Relaxed structures: P-3m1 La2O3(0001) on F-43m ZnSe(111)A

4 cells of La2O3(0001) on 4 of ZnSe(111)A, with [1-210] along [10-1]; the film is strained by +1.7% and +1.7% in the plane and −2.2% along its normal. The learned potential PET-MAD placed the film on the substrate, for up to three pairs of terminations. DFT then relaxed up to 6 Å on each side of the interface, with the rest of the substrate held and the rest of the film rigid, and the same atoms of each slab alone.

The interface (24 La, 36 O, 28 Se and 28 Zn atoms), relaxed in r2SCAN+rVV10:
116
Lattice="7.9828 0 0 -3.9914 6.9133 0 0 0 53.76" pbc="T T F"
Se 3.997 2.266 7.211
Se -1.95 5.787 7.217
Se 1.966 5.786 7.212
Zn 4 0.006 8.191
Zn 2.423 3.704 8.239
Zn 5.571 3.703 8.24
Zn 3.998 6.431 8.239
Se 0.004 0.018 10.613
Se 3.994 0.002 10.64
Se 1.983 3.449 10.613
Se -1.98 3.45 10.617
Zn 2.017 1.144 11.437
Zn 5.972 1.144 11.436
Zn 0.002 4.631 11.436
Zn 3.991 4.611 11.445
Se 1.996 1.152 13.883
Se 5.987 1.152 13.883
Se 0 4.609 13.883
Se 3.991 4.609 13.883
Zn 0 2.304 14.697
Zn 3.991 2.304 14.697
Zn -1.996 5.761 14.697
Zn 1.996 5.761 14.697
Se 0 2.304 17.141
Se 3.991 2.304 17.141
Se -1.996 5.761 17.141
Se 1.996 5.761 17.141
Zn 0 0 17.956
Zn 3.991 0 17.956
Zn -1.996 3.457 17.956
Zn 1.996 3.457 17.956
Se 0 0 20.401
Se 3.991 0 20.401
Se -1.996 3.457 20.401
Se 1.996 3.457 20.401
Zn 1.996 1.152 21.215
Zn 5.987 1.152 21.215
Zn 0 4.609 21.215
Zn 3.991 4.609 21.215
Se 1.996 1.152 23.659
Se 5.987 1.152 23.659
Se 0 4.609 23.659
Se 3.991 4.609 23.659
Zn 2.012 5.769 24.271
Zn -0.005 2.279 24.5
Zn -2.018 5.766 24.497
Zn 3.987 2.3 24.605
Se 2.269 5.918 26.613
Se -0.059 2.283 26.949
Se -2.047 5.727 26.943
Se 3.916 2.264 27.193
Zn 1.857 3.692 27.501
Zn 0.133 6.676 27.493
Zn 0.077 0.045 28.006
Zn -1.974 3.471 28.008
Se 0.643 4.985 29.233
O 0.095 0.057 29.927
O 5.931 3.43 29.933
La 0.15 2.449 30.993
La -1.799 5.823 30.994
La 4.272 2.47 31.197
La 2.337 5.962 31.292
O 4.204 0.185 31.453
O 2.259 3.554 31.454
O 6.485 1.504 32.356
O 4.541 4.87 32.357
O 1.658 0.962 32.477
O -0.3 4.439 32.551
La 1.953 3.433 33.937
La -0.044 6.892 33.937
La 0.135 0.081 34.032
La -1.889 3.521 34.029
O 2.026 5.782 34.332
O 3.993 2.309 34.404
O 0.085 2.349 34.761
O -1.917 5.818 34.761
O 0.061 0.038 36.462
O 4.052 0.038 36.462
O -1.935 3.495 36.462
O 2.056 3.495 36.462
La 0.061 2.343 37.091
La 4.052 2.343 37.091
La -1.935 5.799 37.091
La 2.056 5.799 37.091
O 2.056 1.19 38.545
O 6.048 1.19 38.545
O 0.061 4.646 38.545
O 4.052 4.646 38.545
La 0.061 0.038 39.999
La 4.052 0.038 39.999
La -1.935 3.495 39.999
La 2.056 3.495 39.999
O 0.061 2.342 40.629
O 4.052 2.342 40.629
O -1.935 5.799 40.629
O 2.056 5.799 40.629
O 0.061 0.041 42.392
O 4.053 0.041 42.392
O -1.935 3.497 42.392
O 2.057 3.497 42.392
La 0.062 2.339 43.039
La 4.053 2.339 43.039
La -1.934 5.796 43.039
La 2.058 5.796 43.039
O 2.052 1.196 44.489
O 6.044 1.196 44.489
O 0.056 4.653 44.489
O 4.048 4.653 44.489
La 0.067 0.031 45.993
La 4.058 0.031 45.993
La -1.929 3.488 45.993
La 2.063 3.488 45.993
O 0.065 2.339 46.578
O 4.056 2.339 46.578
O -1.931 5.796 46.578
O 2.06 5.796 46.578

The strained slab of P-3m1 La2O3(0001) alone (24 La and 36 O atoms), relaxed in r2SCAN+rVV10:
60
Lattice="7.9828 0 0 -3.9914 6.9133 0 0 0 30.24" pbc="T T F"
O 0.057 0.036 7.235
O 4.048 0.031 7.237
O -1.943 3.488 7.23
O 2.052 3.494 7.236
La 0.057 2.345 7.797
La 4.047 2.33 7.796
La -1.938 5.785 7.797
La 2.067 5.801 7.799
O 2.056 1.196 9.269
O 6.036 1.183 9.264
O 0.032 4.63 9.267
O 4.044 4.656 9.263
La 0.052 0.03 10.703
La 4.042 0.036 10.703
La -1.938 3.492 10.704
La 2.047 3.485 10.703
O 0.053 2.336 11.336
O 4.044 2.34 11.334
O -1.944 5.797 11.336
O 2.045 5.793 11.331
O 0.051 0.033 13.118
O 4.042 0.033 13.118
O -1.945 3.489 13.118
O 2.046 3.489 13.118
La 0.051 2.337 13.748
La 4.042 2.337 13.748
La -1.945 5.794 13.748
La 2.047 5.794 13.748
O 2.046 1.184 15.202
O 6.038 1.184 15.202
O 0.051 4.641 15.202
O 4.042 4.641 15.202
La 0.051 0.033 16.656
La 4.042 0.033 16.656
La -1.945 3.489 16.656
La 2.046 3.489 16.656
O 0.051 2.337 17.286
O 4.042 2.337 17.286
O -1.945 5.794 17.286
O 2.046 5.794 17.286
O 0.051 0.035 19.049
O 4.043 0.035 19.049
O -1.944 3.492 19.049
O 2.047 3.492 19.049
La 0.052 2.334 19.696
La 4.043 2.334 19.696
La -1.944 5.791 19.696
La 2.048 5.791 19.696
O 2.042 1.191 21.146
O 6.034 1.191 21.146
O 0.046 4.648 21.146
O 4.038 4.648 21.146
La 0.057 0.026 22.65
La 4.048 0.026 22.65
La -1.939 3.483 22.65
La 2.053 3.483 22.65
O 0.055 2.334 23.235
O 4.046 2.334 23.235
O -1.941 5.79 23.235
O 2.05 5.79 23.235
